Relaxed structures: F-43m GaP(110) on P212121 BaGeO3(001)

5 cells of GaP(110) on 4 of BaGeO3(001), with [001] along [010]; the film is strained by +4.9% and −4.4% in the plane and −0.9% along its normal. The learned potential PET-MAD placed the film on the substrate, for up to three pairs of terminations. DFT then relaxed up to 6 Å on each side of the interface, with the rest of the substrate held and the rest of the film rigid, and the same atoms of each slab alone.

The interface (24 Ba, 50 Ga, 24 Ge, 72 O and 50 P atoms), relaxed in r2SCAN+rVV10:
220
Lattice="0 5.7 0 -18.3749 0 0 0 0 50.4" pbc="T T F"
O -17.296 5.239 7.022
O -12.703 5.239 7.022
O -8.109 5.239 7.022
O -3.515 5.239 7.022
Ba -15.072 1.008 7.426
Ba -10.478 1.008 7.426
Ba -5.884 1.008 7.426
Ba -1.291 1.008 7.426
O -17.3 2.298 7.954
O -12.706 2.298 7.954
O -8.113 2.298 7.954
O -3.519 2.298 7.954
Ge -17.59 3.985 8.137
Ge -12.997 3.985 8.137
Ge -8.403 3.985 8.137
Ge -3.809 3.985 8.137
O -14.794 4.011 8.476
O -10.2 4.011 8.476
O -5.606 4.011 8.476
O -1.013 4.011 8.476
O -17.093 4.425 9.837
O -12.5 4.425 9.837
O -7.906 4.425 9.837
O -3.312 4.425 9.837
Ge -15.316 4.561 10.105
Ge -10.722 4.561 10.105
Ge -6.128 4.561 10.105
Ge -1.535 4.561 10.105
O -15.021 0.567 10.189
O -10.428 0.567 10.189
O -5.834 0.567 10.189
O -1.24 0.567 10.189
Ba -17.378 1.796 10.91
Ba -12.784 1.796 10.91
Ba -8.19 1.796 10.91
Ba -3.597 1.796 10.91
O -14.97 3.496 11.41
O -10.376 3.496 11.41
O -5.782 3.496 11.41
O -1.189 3.496 11.41
O -17.205 0.644 13.284
O -12.611 0.644 13.284
O -8.018 0.644 13.284
O -3.424 0.644 13.284
Ba -14.821 4.665 13.76
Ba -10.227 4.665 13.76
Ba -5.633 4.665 13.76
Ba -1.04 4.665 13.76
O -17.179 3.449 14.414
O -12.585 3.449 14.414
O -7.992 3.449 14.414
O -3.398 3.449 14.414
Ge -16.887 1.754 14.563
Ge -12.293 1.754 14.563
Ge -7.7 1.754 14.563
Ge -3.106 1.754 14.563
O -15.103 1.648 14.881
O -10.509 1.648 14.881
O -5.915 1.648 14.881
O -1.322 1.648 14.881
O -17.4 1.202 16.205
O -12.806 1.202 16.205
O -8.212 1.202 16.205
O -3.618 1.202 16.205
Ge -14.59 1.097 16.523
Ge -9.997 1.097 16.523
Ge -5.403 1.097 16.523
Ge -0.809 1.097 16.523
O -14.882 5.101 16.672
O -10.289 5.101 16.672
O -5.695 5.101 16.672
O -1.101 5.101 16.672
Ba -17.118 3.885 17.326
Ba -12.524 3.885 17.326
Ba -7.93 3.885 17.326
Ba -3.337 3.885 17.326
O -14.908 2.206 17.802
O -10.315 2.206 17.802
O -5.721 2.206 17.802
O -1.127 2.206 17.802
O -17.285 5.02 19.682
O -8.14 4.998 19.705
O -3.532 5.044 19.654
O -12.723 4.924 19.895
Ba -5.866 0.971 20.109
Ba -1.289 0.986 20.11
Ba -15.03 0.984 20.197
Ba -10.455 0.961 20.177
O -3.504 2.234 20.689
O -17.29 2.235 20.77
O -8.076 2.197 20.773
Ge -17.639 3.911 20.946
Ge -3.825 3.908 20.911
O -12.668 2.141 20.958
Ge -8.377 3.878 20.988
Ge -12.954 3.824 21.201
O -5.586 3.931 21.316
O -1.032 3.935 21.323
O -10.131 3.885 21.444
O -14.718 3.791 21.629
O -3.323 4.473 22.544
O -7.815 4.442 22.61
O -17.166 4.527 22.564
O -5.764 0.61 22.835
O -15.031 0.568 22.919
O -10.371 0.582 22.872
O -1.271 0.614 22.85
O -12.345 4.285 22.866
Ge -6.046 4.619 22.927
Ge -1.565 4.625 22.911
Ge -15.433 4.6 23.056
Ge -10.555 4.577 23.056
Ba -8.125 1.748 23.608
Ba -17.44 1.795 23.614
Ba -3.588 1.815 23.575
Ba -12.769 1.62 23.775
O -5.667 3.502 24.222
O -1.328 3.495 24.227
O -9.954 3.59 24.373
O -15.461 3.554 24.459
P -3.483 5.528 25.967
P -18.086 5.601 26.004
P -7.271 5.607 25.979
P -14.479 0.213 26.127
P -10.921 0.227 26.085
Ga -1.559 4.249 26.083
Ga -5.418 4.258 26.061
Ga -9.243 4.38 26.102
Ga -16.142 4.352 26.184
Ga -12.693 4.672 26.69
P -5.345 2.689 27.839
Ga -3.495 1.221 27.863
Ga -18.158 1.263 27.902
Ga -7.216 1.28 27.878
P -1.645 2.683 27.854
P -16.365 2.803 27.943
P -9.012 2.823 27.889
Ga -14.537 1.418 28.092
Ga -10.831 1.424 28.065
P -12.685 2.832 28.06
Ga -5.335 4.139 29.781
Ga -1.667 4.137 29.787
Ga -8.979 4.192 29.839
P -7.159 5.642 29.837
P -3.499 5.606 29.835
Ga -16.394 4.195 29.859
Ga -12.682 4.256 29.942
P -18.218 5.634 29.854
P -14.545 5.643 29.905
P -10.822 5.651 29.889
Ga -18.198 1.338 31.755
Ga -14.524 1.338 31.755
Ga -10.848 1.338 31.755
Ga -7.173 1.338 31.755
Ga -3.499 1.338 31.755
P -16.361 2.787 31.755
P -12.687 2.787 31.755
P -9.012 2.787 31.755
P -5.337 2.787 31.755
P -1.662 2.787 31.755
Ga -16.361 4.188 33.659
Ga -12.686 4.188 33.659
Ga -9.011 4.188 33.659
Ga -5.336 4.188 33.659
Ga -1.661 4.188 33.659
P -18.199 5.637 33.659
P -14.524 5.637 33.659
P -10.849 5.637 33.659
P -7.174 5.637 33.659
P -3.499 5.637 33.659
Ga -18.198 1.338 35.563
Ga -14.524 1.338 35.563
Ga -10.848 1.338 35.563
Ga -7.173 1.338 35.563
Ga -3.499 1.338 35.563
P -16.361 2.787 35.562
P -12.687 2.787 35.562
P -9.012 2.787 35.562
P -5.337 2.787 35.562
P -1.662 2.787 35.562
Ga -16.361 4.188 37.466
Ga -12.686 4.188 37.466
Ga -9.011 4.188 37.466
Ga -5.336 4.188 37.466
Ga -1.661 4.188 37.466
P -18.199 5.637 37.466
P -14.524 5.637 37.466
P -10.849 5.637 37.466
P -7.174 5.637 37.466
P -3.499 5.637 37.466
Ga -18.197 1.349 39.346
Ga -14.522 1.349 39.346
Ga -10.847 1.349 39.346
Ga -7.172 1.349 39.346
Ga -3.497 1.349 39.346
P -16.361 2.809 39.382
P -12.686 2.809 39.382
P -9.011 2.809 39.382
P -5.336 2.809 39.382
P -1.661 2.809 39.382
Ga -16.361 4.183 41.344
Ga -12.687 4.183 41.344
Ga -9.011 4.183 41.344
Ga -5.337 4.183 41.344
Ga -1.662 4.183 41.344
P -18.201 5.629 41.257
P -14.526 5.629 41.257
P -10.851 5.629 41.257
P -7.176 5.629 41.257
P -3.501 5.629 41.257
Ga -18.205 1.721 42.732
Ga -14.53 1.721 42.732
Ga -10.855 1.721 42.732
Ga -7.18 1.721 42.732
Ga -3.505 1.721 42.732
P -16.368 2.919 43.355
P -12.693 2.919 43.355
P -9.018 2.919 43.355
P -5.343 2.919 43.355
P -1.668 2.919 43.355

The strained slab of F-43m GaP(110) alone (50 Ga and 50 P atoms), relaxed in r2SCAN+rVV10:
100
Lattice="0 5.7 0 -18.3749 0 0 0 0 30.72" pbc="T T F"
P -18.203 0.086 6.616
P -14.529 0.087 6.615
P -10.854 0.086 6.614
P -7.178 0.084 6.614
P -3.503 0.087 6.615
Ga -16.367 4.588 7.239
Ga -12.693 4.589 7.238
Ga -9.017 4.587 7.237
Ga -5.34 4.588 7.237
Ga -1.667 4.589 7.238
Ga -14.527 1.35 8.629
Ga -10.852 1.349 8.628
Ga -7.176 1.348 8.627
Ga -18.201 1.35 8.629
Ga -3.501 1.35 8.628
P -16.365 2.796 8.714
P -12.69 2.796 8.714
P -9.015 2.796 8.713
P -5.34 2.795 8.713
P -1.665 2.797 8.714
Ga -16.368 4.214 10.627
Ga -12.694 4.214 10.626
Ga -9.019 4.214 10.627
Ga -5.343 4.213 10.626
Ga -1.669 4.215 10.627
P -18.206 5.673 10.59
P -14.531 5.672 10.591
P -10.856 5.672 10.59
P -7.181 5.672 10.59
P -3.507 5.673 10.589
Ga -18.209 1.35 12.506
Ga -14.534 1.35 12.506
Ga -10.859 1.35 12.506
Ga -7.184 1.35 12.506
Ga -3.509 1.35 12.506
P -16.372 2.799 12.506
P -12.697 2.799 12.506
P -9.022 2.799 12.506
P -5.347 2.799 12.506
P -1.672 2.799 12.506
Ga -16.372 4.2 14.41
Ga -12.697 4.2 14.41
Ga -9.021 4.2 14.41
Ga -5.347 4.2 14.41
Ga -1.672 4.2 14.41
P -18.209 5.649 14.41
P -14.534 5.649 14.41
P -10.86 5.649 14.41
P -7.185 5.649 14.41
P -3.51 5.649 14.41
Ga -18.209 1.35 16.314
Ga -14.534 1.35 16.314
Ga -10.859 1.35 16.314
Ga -7.184 1.35 16.314
Ga -3.509 1.35 16.314
P -16.372 2.799 16.314
P -12.697 2.799 16.314
P -9.022 2.799 16.314
P -5.347 2.799 16.314
P -1.672 2.799 16.314
Ga -16.372 4.2 18.218
Ga -12.697 4.2 18.218
Ga -9.021 4.2 18.218
Ga -5.347 4.2 18.218
Ga -1.672 4.2 18.218
P -18.209 5.649 18.218
P -14.534 5.649 18.218
P -10.86 5.649 18.218
P -7.185 5.649 18.218
P -3.51 5.649 18.218
Ga -18.207 1.361 20.098
Ga -14.532 1.361 20.098
Ga -10.857 1.361 20.098
Ga -7.182 1.361 20.098
Ga -3.507 1.361 20.098
P -16.372 2.821 20.133
P -12.697 2.821 20.133
P -9.022 2.821 20.133
P -5.347 2.821 20.133
P -1.672 2.821 20.133
P -18.212 5.641 22.009
P -14.537 5.641 22.009
P -10.861 5.641 22.009
P -7.187 5.641 22.009
P -3.512 5.641 22.009
Ga -16.372 4.195 22.096
Ga -12.697 4.195 22.096
Ga -9.022 4.195 22.096
Ga -5.347 4.195 22.096
Ga -1.672 4.195 22.096
Ga -18.215 1.733 23.484
Ga -14.54 1.733 23.484
Ga -10.865 1.733 23.484
Ga -7.19 1.733 23.484
Ga -3.515 1.733 23.484
P -16.378 2.931 24.106
P -12.704 2.931 24.106
P -9.029 2.931 24.106
P -5.354 2.931 24.106
P -1.679 2.931 24.106
